Relaxed crystal structures

In12RhV3O28 (P1), relaxed in r2SCAN:
{"group": "P1", "cell": {"a": 9.464, "b": 7.363, "c": 9.464, "alpha": 113.34, "beta": 84.21, "gamma": 66.67}, "sites": [["In", "1a", 0.125, 0.4403, 0.125], ["In", "1a", 0.3784, 0.5345, 0.3729], ["In", "1a", 0.2515, -0.0211, 0.7461], ["In", "1a", 0.5038, -0.0188, 0.0008], ["In", "1a", 0.7479, 0.4829, 0.2479], ["In", "1a", -0.0007, 0.4854, 0.502], ["In", "1a", 0.626, 0.4215, 0.6238], ["In", "1a", 0.8767, 0.5351, 0.8711], ["In", "1a", 0.7543, -0.0213, 0.248], ["In", "1a", 0.0043, -0.0207, 0.4958], ["In", "1a", 0.2531, 0.4737, 0.7437], ["In", "1a", 0.5016, 0.4802, -0.0021], ["Rh", "1a", 0.1301, 0.9733, 0.1247], ["V", "1a", 0.3841, -0.0023, 0.3751], ["V", "1a", 0.6293, 0.96, 0.6301], ["V", "1a", 0.8821, -0.0018, 0.8747], ["O", "1a", -0.0021, -0.0186, -0.0051], ["O", "1a", 0.2611, -0.0292, 0.2513], ["O", "1a", 0.8671, 0.6072, 0.1306], ["O", "1a", 0.1367, 0.347, 0.8637], ["O", "1a", 0.385, 0.3495, 0.1133], ["O", "1a", 0.1179, 0.6082, 0.3831], ["O", "1a", 0.2542, 0.0568, 0.9977], ["O", "1a", 0.2517, 0.904, 0.5026], ["O", "1a", 0.5037, 0.658, 0.2459], ["O", "1a", 0.9984, 0.2998, 0.2516], ["O", "1a", 0.2629, 0.6668, 0.9832], ["O", "1a", 0.2385, 0.284, 0.5076], ["O", "1a", 0.5108, 0.0325, 0.2458], ["O", "1a", 1.0002, 0.9134, 0.2515], ["O", "1a", 0.502, -0.0191, 0.4993], ["O", "1a", 0.7524, -0.0275, 0.7467], ["O", "1a", 0.3673, 0.6099, 0.6333], ["O", "1a", 0.6378, 0.3483, 0.3635], ["O", "1a", 0.8851, 0.3496, 0.6131], ["O", "1a", 0.6154, 0.613, 0.8833], ["O", "1a", 0.754, 0.0516, 0.4969], ["O", "1a", 0.7495, 0.9053, -0.0014], ["O", "1a", 0.0033, 0.659, 0.7464], ["O", "1a", 0.5003, 0.2978, 0.7494], ["O", "1a", 0.762, 0.6732, 0.4842], ["O", "1a", 0.7381, 0.2839, 0.0064], ["O", "1a", 0.0036, 0.0304, 0.7402], ["O", "1a", 0.4947, 0.9321, 0.7545]]}

PdIn12V3O28 (P1), relaxed in r2SCAN:
{"group": "P1", "cell": {"a": 9.412, "b": 7.306, "c": 9.425, "alpha": 112.74, "beta": 83.55, "gamma": 67.13}, "sites": [["In", "1a", 0.125, 0.4403, 0.125], ["In", "1a", 0.3728, 0.5039, 0.3781], ["In", "1a", 0.2427, -0.0459, 0.7612], ["In", "1a", 0.51, -0.0498, -0.0078], ["In", "1a", 0.7435, 0.4584, 0.2525], ["In", "1a", 0.0064, 0.4428, 0.4922], ["In", "1a", 0.6242, 0.3958, 0.6249], ["In", "1a", 0.8737, 0.5045, 0.8706], ["In", "1a", 0.7438, -0.0496, 0.2497], ["In", "1a", 0.0058, -0.0455, 0.4842], ["In", "1a", 0.2456, 0.4619, 0.7599], ["In", "1a", 0.5048, 0.4461, -0.0012], ["Pd", "1a", 0.1289, 0.9491, 0.1315], ["V", "1a", 0.3861, -0.034, 0.3821], ["V", "1a", 0.635, 0.9332, 0.6339], ["V", "1a", 0.8917, -0.0353, 0.8743], ["O", "1a", 0.0505, -0.0905, -0.0493], ["O", "1a", 0.19, 0.0012, 0.3189], ["O", "1a", 0.8538, 0.5862, 0.1312], ["O", "1a", 0.1294, 0.316, 0.8651], ["O", "1a", 0.3968, 0.3101, 0.1173], ["O", "1a", 0.1186, 0.5862, 0.3825], ["O", "1a", 0.2616, 0.0311, 1.0101], ["O", "1a", 0.2564, 0.8764, 0.5101], ["O", "1a", 0.4933, 0.6343, 0.2465], ["O", "1a", 0.9917, 0.2827, 0.2455], ["O", "1a", 0.2573, 0.6182, 1.0091], ["O", "1a", 0.2512, 0.2661, 0.5067], ["O", "1a", 0.4996, -0.0192, 0.2311], ["O", "1a", 0.9889, 0.8689, 0.2394], ["O", "1a", 0.5049, -0.0452, 0.4961], ["O", "1a", 0.7471, -0.0531, 0.7569], ["O", "1a", 0.3629, 0.5911, 0.6434], ["O", "1a", 0.6282, 0.3191, 0.3666], ["O", "1a", 0.881, 0.3207, 0.609], ["O", "1a", 0.6183, 0.5824, 0.8826], ["O", "1a", 0.7498, 0.0223, 0.4992], ["O", "1a", 0.7568, 0.8801, 0.0008], ["O", "1a", -0.0006, 0.6242, 0.7408], ["O", "1a", 0.4987, 0.2726, 0.751], ["O", "1a", 0.7577, 0.6466, 0.4893], ["O", "1a", 0.7513, 0.246, 0.0111], ["O", "1a", -0.0079, 0.0043, 0.729], ["O", "1a", 0.4876, 0.9105, 0.753]]}

CuIn12V3O28 (P1), relaxed in r2SCAN:
{"group": "P1", "cell": {"a": 9.369, "b": 7.298, "c": 9.343, "alpha": 112.52, "beta": 83.42, "gamma": 67.35}, "sites": [["In", "1a", 0.125, 0.4403, 0.125], ["In", "1a", 0.3715, 0.5272, 0.3785], ["In", "1a", 0.2411, -0.0272, 0.7602], ["In", "1a", 0.5084, -0.0291, -0.0115], ["In", "1a", 0.7451, 0.4648, 0.248], ["In", "1a", 0.0057, 0.4668, 0.4972], ["In", "1a", 0.6265, 0.4133, 0.6229], ["In", "1a", 0.873, 0.5244, 0.8731], ["In", "1a", 0.7397, -0.0335, 0.2491], ["In", "1a", 0.0118, -0.0281, 0.4756], ["In", "1a", 0.2488, 0.4773, 0.7569], ["In", "1a", 0.4988, 0.4788, 0.0027], ["Cu", "1a", 0.1252, 0.9713, 0.1323], ["V", "1a", 0.3768, -0.0062, 0.3819], ["V", "1a", 0.636, 0.9466, 0.6276], ["V", "1a", 0.8904, -0.0147, 0.8764], ["O", "1a", 0.0258, -0.0351, -0.0214], ["O", "1a", 0.2016, -0.0236, 0.3005], ["O", "1a", 0.8585, 0.6012, 0.1344], ["O", "1a", 0.1308, 0.3337, 0.8676], ["O", "1a", 0.3881, 0.3325, 0.1133], ["O", "1a", 0.1155, 0.6081, 0.3808], ["O", "1a", 0.2569, 0.0427, 1.0134], ["O", "1a", 0.256, 0.9044, 0.5107], ["O", "1a", 0.4994, 0.6443, 0.2489], ["O", "1a", 0.9967, 0.2888, 0.2497], ["O", "1a", 0.2547, 0.6603, 1.0042], ["O", "1a", 0.2517, 0.2907, 0.5041], ["O", "1a", 0.4963, -0.0068, 0.224], ["O", "1a", 0.9834, 0.904, 0.2338], ["O", "1a", 0.506, -0.0244, 0.491], ["O", "1a", 0.7479, -0.0414, 0.7522], ["O", "1a", 0.363, 0.6133, 0.6413], ["O", "1a", 0.627, 0.3304, 0.3658], ["O", "1a", 0.8859, 0.3351, 0.6099], ["O", "1a", 0.6185, 0.6054, 0.8786], ["O", "1a", 0.7541, 0.0359, 0.4966], ["O", "1a", 0.7528, 0.9012, 0.0014], ["O", "1a", 0.0018, 0.6446, 0.747], ["O", "1a", 0.4989, 0.2955, 0.7519], ["O", "1a", 0.7562, 0.6565, 0.4882], ["O", "1a", 0.7455, 0.2717, 0.0017], ["O", "1a", 0.0002, 0.0071, 0.7241], ["O", "1a", 0.4822, 0.9374, 0.7533]]}

In12V3SbO28 (P1), no spin, relaxed in r2SCAN:
{"group": "P1", "cell": {"a": 9.415, "b": 7.342, "c": 9.416, "alpha": 112.47, "beta": 83.29, "gamma": 67.38}, "sites": [["In", "1a", 0.125, 0.4403, 0.125], ["In", "1a", 0.3695, 0.5272, 0.3838], ["In", "1a", 0.2423, -0.0389, 0.7631], ["In", "1a", 0.5151, -0.0341, -0.008], ["In", "1a", 0.7385, 0.4728, 0.2553], ["In", "1a", -0.0012, 0.4737, 0.5009], ["In", "1a", 0.6238, 0.4059, 0.6272], ["In", "1a", 0.8716, 0.5235, 0.8764], ["In", "1a", 0.7311, -0.0338, 0.2576], ["In", "1a", 0.0076, -0.0287, 0.4767], ["In", "1a", 0.2481, 0.4637, 0.7566], ["In", "1a", 0.4993, 0.4673, 0.0047], ["Sb", "1a", 0.1241, 0.9651, 0.1267], ["V", "1a", 0.3701, -0.0083, 0.3877], ["V", "1a", 0.6273, 0.9456, 0.6316], ["V", "1a", 0.8797, -0.0143, 0.8689], ["O", "1a", 0.0499, -0.0547, -0.0586], ["O", "1a", 0.2042, -0.0239, 0.3046], ["O", "1a", 0.8544, 0.6001, 0.136], ["O", "1a", 0.1281, 0.3234, 0.8696], ["O", "1a", 0.3904, 0.3269, 0.1187], ["O", "1a", 0.1124, 0.6068, 0.38], ["O", "1a", 0.2693, 0.0354, 1.015], ["O", "1a", 0.249, 0.8952, 0.5232], ["O", "1a", 0.4945, 0.6444, 0.252], ["O", "1a", 0.9917, 0.2957, 0.2467], ["O", "1a", 0.2527, 0.6384, 1.0054], ["O", "1a", 0.2436, 0.2852, 0.509], ["O", "1a", 0.4918, -0.0054, 0.2342], ["O", "1a", 0.9681, 0.916, 0.2393], ["O", "1a", 0.4958, -0.0266, 0.501], ["O", "1a", 0.7374, -0.0519, 0.7615], ["O", "1a", 0.3628, 0.6002, 0.647], ["O", "1a", 0.6239, 0.3321, 0.3706], ["O", "1a", 0.882, 0.3352, 0.6063], ["O", "1a", 0.6185, 0.5972, 0.8843], ["O", "1a", 0.7479, 0.0348, 0.5037], ["O", "1a", 0.755, 0.896, 0.0082], ["O", "1a", -0.0008, 0.6406, 0.7484], ["O", "1a", 0.4989, 0.2846, 0.7566], ["O", "1a", 0.7541, 0.6611, 0.4897], ["O", "1a", 0.7458, 0.2615, 0.012], ["O", "1a", -0.0304, 0.0241, 0.7231], ["O", "1a", 0.4816, 0.925, 0.7554]]}

In12RhV3O28 (P1), relaxed in r2SCANh:
{"group": "P1", "cell": {"a": 9.391, "b": 7.326, "c": 9.376, "alpha": 112.97, "beta": 83.79, "gamma": 66.98}, "sites": [["In", "1a", 0.125, 0.4403, 0.125], ["In", "1a", 0.3707, 0.5453, 0.3801], ["In", "1a", 0.2456, -0.0232, 0.7631], ["In", "1a", 0.5148, -0.0143, -0.0085], ["In", "1a", 0.7427, 0.4861, 0.2507], ["In", "1a", -0.003, 0.494, 0.4995], ["In", "1a", 0.6242, 0.4256, 0.6258], ["In", "1a", 0.8743, 0.5413, 0.8735], ["In", "1a", 0.7366, -0.0158, 0.2539], ["In", "1a", 0.01, -0.0106, 0.4745], ["In", "1a", 0.2509, 0.4746, 0.7494], ["In", "1a", 0.5027, 0.4855, 0.0015], ["Rh", "1a", 0.1291, 0.9786, 0.1255], ["V", "1a", 0.3765, 0.004, 0.3825], ["V", "1a", 0.6299, 0.9656, 0.6338], ["V", "1a", 0.8893, 0.0017, 0.8693], ["O", "1a", 0.0515, -0.0224, -0.0557], ["O", "1a", 0.2023, -0.0147, 0.301], ["O", "1a", 0.8577, 0.6155, 0.1335], ["O", "1a", 0.1315, 0.344, 0.8675], ["O", "1a", 0.3897, 0.3518, 0.1153], ["O", "1a", 0.1135, 0.6216, 0.3788], ["O", "1a", 0.2686, 0.0607, 1.0159], ["O", "1a", 0.2508, 0.9109, 0.5224], ["O", "1a", 0.4942, 0.6684, 0.2499], ["O", "1a", 0.995, 0.3074, 0.2458], ["O", "1a", 0.2599, 0.6702, 0.9938], ["O", "1a", 0.2363, 0.2961, 0.5048], ["O", "1a", 0.493, 0.02, 0.2349], ["O", "1a", 0.9751, 0.9343, 0.2371], ["O", "1a", 0.4936, -0.0014, 0.5013], ["O", "1a", 0.7401, -0.0339, 0.7588], ["O", "1a", 0.3643, 0.6111, 0.6416], ["O", "1a", 0.6262, 0.3528, 0.367], ["O", "1a", 0.8813, 0.3593, 0.6078], ["O", "1a", 0.6193, 0.6154, 0.8835], ["O", "1a", 0.7487, 0.0559, 0.5005], ["O", "1a", 0.7565, 0.9134, 0.005], ["O", "1a", 0.0022, 0.6639, 0.7488], ["O", "1a", 0.4996, 0.301, 0.7553], ["O", "1a", 0.7557, 0.6825, 0.4837], ["O", "1a", 0.7441, 0.2795, 0.0112], ["O", "1a", -0.0322, 0.0448, 0.7223], ["O", "1a", 0.487, 0.9342, 0.7504]]}

PtIn12V3O28 (P1), relaxed in r2SCAN:
{"group": "P1", "cell": {"a": 9.429, "b": 7.322, "c": 9.431, "alpha": 112.88, "beta": 83.6, "gamma": 66.99}, "sites": [["In", "1a", 0.125, 0.4403, 0.125], ["In", "1a", 0.3743, 0.5086, 0.38], ["In", "1a", 0.2461, -0.0519, 0.7636], ["In", "1a", 0.5147, -0.0467, -0.0059], ["In", "1a", 0.744, 0.4567, 0.2519], ["In", "1a", 0.0021, 0.4566, 0.4963], ["In", "1a", 0.6265, 0.3939, 0.6253], ["In", "1a", 0.8758, 0.5058, 0.8713], ["In", "1a", 0.7425, -0.0504, 0.2523], ["In", "1a", 0.0114, -0.0452, 0.4765], ["In", "1a", 0.2511, 0.4479, 0.753], ["In", "1a", 0.5052, 0.4507, 0.0007], ["Pt", "1a", 0.1306, 0.9481, 0.1256], ["V", "1a", 0.3812, -0.0301, 0.3844], ["V", "1a", 0.6318, 0.934, 0.635], ["V", "1a", 0.8904, -0.0322, 0.8685], ["O", "1a", 0.0593, -0.0685, -0.059], ["O", "1a", 0.1981, -0.0333, 0.3067], ["O", "1a", 0.8537, 0.583, 0.1309], ["O", "1a", 0.1309, 0.313, 0.8649], ["O", "1a", 0.3965, 0.3162, 0.117], ["O", "1a", 0.1193, 0.5872, 0.3824], ["O", "1a", 0.2671, 0.0357, 1.0154], ["O", "1a", 0.2557, 0.8772, 0.5203], ["O", "1a", 0.4941, 0.637, 0.2493], ["O", "1a", 0.9947, 0.2794, 0.2445], ["O", "1a", 0.2598, 0.6206, 1], ["O", "1a", 0.2403, 0.2633, 0.5078], ["O", "1a", 0.4951, -0.0116, 0.2359], ["O", "1a", 0.9907, 0.8608, 0.2288], ["O", "1a", 0.5008, -0.0375, 0.4996], ["O", "1a", 0.7447, -0.0635, 0.7587], ["O", "1a", 0.367, 0.5798, 0.6422], ["O", "1a", 0.6306, 0.319, 0.3662], ["O", "1a", 0.8835, 0.3256, 0.6062], ["O", "1a", 0.6207, 0.5819, 0.8829], ["O", "1a", 0.7528, 0.0236, 0.4998], ["O", "1a", 0.759, 0.8797, 0.0039], ["O", "1a", 0.0032, 0.6308, 0.7465], ["O", "1a", 0.5028, 0.2668, 0.7532], ["O", "1a", 0.7594, 0.65, 0.4845], ["O", "1a", 0.7486, 0.245, 0.0126], ["O", "1a", -0.0259, 0.0161, 0.7256], ["O", "1a", 0.4901, 0.9012, 0.7509]]}

In12IrV3O28 (Cm), relaxed in r2SCAN:
{"group": "Cm", "cell": {"a": 12.474, "b": 14.06, "c": 7.36, "beta": 124.83}, "sites": [["In", "2a", 0, 0, 0], ["In", "2a", 0.4991, 0, 0.0466], ["In", "4b", 0.0016, 0.2486, 0.1148], ["In", "4b", 0.2459, 0.1265, 0.5553], ["In", "4b", 0.2481, 0.3724, 0.0598], ["In", "4b", 0.2522, 0.1238, 0.0586], ["In", "4b", 0.2536, 0.3736, 0.5627], ["Ir", "2a", 0.5013, 0, 0.5565], ["V", "2a", 0.9945, 0, 0.5299], ["V", "4b", 0.0033, 0.249, 0.5819], ["O", "2a", 0.1298, 0, 0.8882], ["O", "2a", 0.1358, 0, 0.5248], ["O", "2a", 0.3603, 0, 0.5882], ["O", "2a", 0.3862, 0, 0.228], ["O", "2a", 0.6192, 0, 0.8897], ["O", "2a", 0.6423, 0, 0.529], ["O", "2a", 0.8654, 0, 0.2446], ["O", "2a", 0.8756, 0, 0.6277], ["O", "4b", 0.0038, 0.3695, 0.5629], ["O", "4b", 0.1264, 0.2493, 0.4917], ["O", "4b", 0.1286, 0.2462, 0.8733], ["O", "4b", 0.1343, 0.1241, 0.1958], ["O", "4b", 0.1352, 0.3753, 0.2024], ["O", "4b", 0.3619, 0.2502, 0.5854], ["O", "4b", 0.3638, 0.3756, 0.9207], ["O", "4b", 0.3667, 0.1261, 0.9127], ["O", "4b", 0.3729, 0.2504, 0.2277], ["O", "4b", 0.4995, 0.3762, 0.5566]]}

In12RuV3O28 (Cm), relaxed in r2SCAN:
{"group": "Cm", "cell": {"a": 15.857, "b": 10.248, "c": 7.357, "beta": 117.62}, "sites": [["In", "2a", 0, 0, 0], ["In", "2a", 0.249, 0, 0.1328], ["In", "2a", 0.4982, 0, 0.4975], ["In", "2a", 0.749, 0, 0.6527], ["In", "4b", 0.1225, 0.2484, 0.3175], ["In", "4b", 0.1245, 0.252, 0.8188], ["In", "4b", 0.3735, 0.2499, 0.0648], ["In", "4b", 0.3753, 0.2483, 0.5691], ["Ru", "2a", 0.7453, 0, 0.1825], ["V", "2a", 0.2426, 0, 0.6645], ["V", "2a", 0.4921, 0, 0.9557], ["V", "2a", 0.9951, 0, 0.4593], ["O", "2a", 0.1235, 0, 0.5577], ["O", "2a", 0.3729, 0, 0.8159], ["O", "2a", 0.6184, 0, 0.0547], ["O", "2a", 0.8764, 0, 0.3208], ["O", "4b", 0.0019, 0.1328, 0.6185], ["O", "4b", 0.1234, 0.3657, 0.5647], ["O", "4b", 0.1247, 0.135, 0.0683], ["O", "4b", 0.2484, 0.372, 0.3893], ["O", "4b", 0.2486, 0.1257, 0.8857], ["O", "4b", 0.2502, 0.134, 0.5193], ["O", "4b", 0.2496, 0.3682, 0.004], ["O", "4b", 0.3734, 0.1351, 0.3155], ["O", "4b", 0.3751, 0.3658, 0.815], ["O", "4b", 0.4981, 0.127, 0.7426], ["O", "4b", 0.4983, 0.1336, 0.1156], ["O", "4b", 0.499, 0.3735, 0.2449]]}

AgIn12V3O28 (P1), relaxed in r2SCAN:
{"group": "P1", "cell": {"a": 9.41, "b": 7.302, "c": 9.443, "alpha": 112.86, "beta": 83.42, "gamma": 67.08}, "sites": [["In", "1a", 0.125, 0.4403, 0.125], ["In", "1a", 0.3754, 0.5046, 0.3806], ["In", "1a", 0.2351, -0.0487, 0.7648], ["In", "1a", 0.514, -0.0579, -0.0087], ["In", "1a", 0.7384, 0.4613, 0.2574], ["In", "1a", 0.0064, 0.4346, 0.489], ["In", "1a", 0.6255, 0.3894, 0.6244], ["In", "1a", 0.8769, 0.4936, 0.8694], ["In", "1a", 0.7404, -0.0541, 0.2499], ["In", "1a", 0.007, -0.0523, 0.4832], ["In", "1a", 0.2402, 0.4785, 0.7688], ["In", "1a", 0.5137, 0.4331, -0.0013], ["Ag", "1a", 0.1257, 0.9436, 0.1208], ["V", "1a", 0.3582, -0.0216, 0.3797], ["V", "1a", 0.6136, 0.9312, 0.6183], ["V", "1a", 0.8731, -0.0417, 0.8597], ["O", "1a", 0.0756, -0.133, -0.0804], ["O", "1a", 0.1795, 0.0076, 0.3224], ["O", "1a", 0.8507, 0.5838, 0.1345], ["O", "1a", 0.1296, 0.3195, 0.8694], ["O", "1a", 0.3997, 0.3022, 0.1155], ["O", "1a", 0.1215, 0.5775, 0.3812], ["O", "1a", 0.2623, 0.0319, 1.0121], ["O", "1a", 0.2544, 0.878, 0.5154], ["O", "1a", 0.4924, 0.6302, 0.249], ["O", "1a", 0.9889, 0.2802, 0.2401], ["O", "1a", 0.266, 0.6127, 1.0126], ["O", "1a", 0.2594, 0.2651, 0.5193], ["O", "1a", 0.4886, -0.0202, 0.2347], ["O", "1a", 0.9899, 0.8554, 0.2309], ["O", "1a", 0.5042, -0.0646, 0.4909], ["O", "1a", 0.7398, -0.0428, 0.759], ["O", "1a", 0.3704, 0.5849, 0.641], ["O", "1a", 0.6304, 0.3107, 0.3654], ["O", "1a", 0.8828, 0.3127, 0.6058], ["O", "1a", 0.6216, 0.5734, 0.8827], ["O", "1a", 0.7523, 0.0155, 0.4971], ["O", "1a", 0.7583, 0.8692, 0.0025], ["O", "1a", -0.0055, 0.6191, 0.7356], ["O", "1a", 0.4987, 0.2676, 0.7515], ["O", "1a", 0.7617, 0.6419, 0.4949], ["O", "1a", 0.7568, 0.2356, 0.0188], ["O", "1a", -0.0103, 0.0111, 0.7332], ["O", "1a", 0.4879, 0.9072, 0.7569]]}
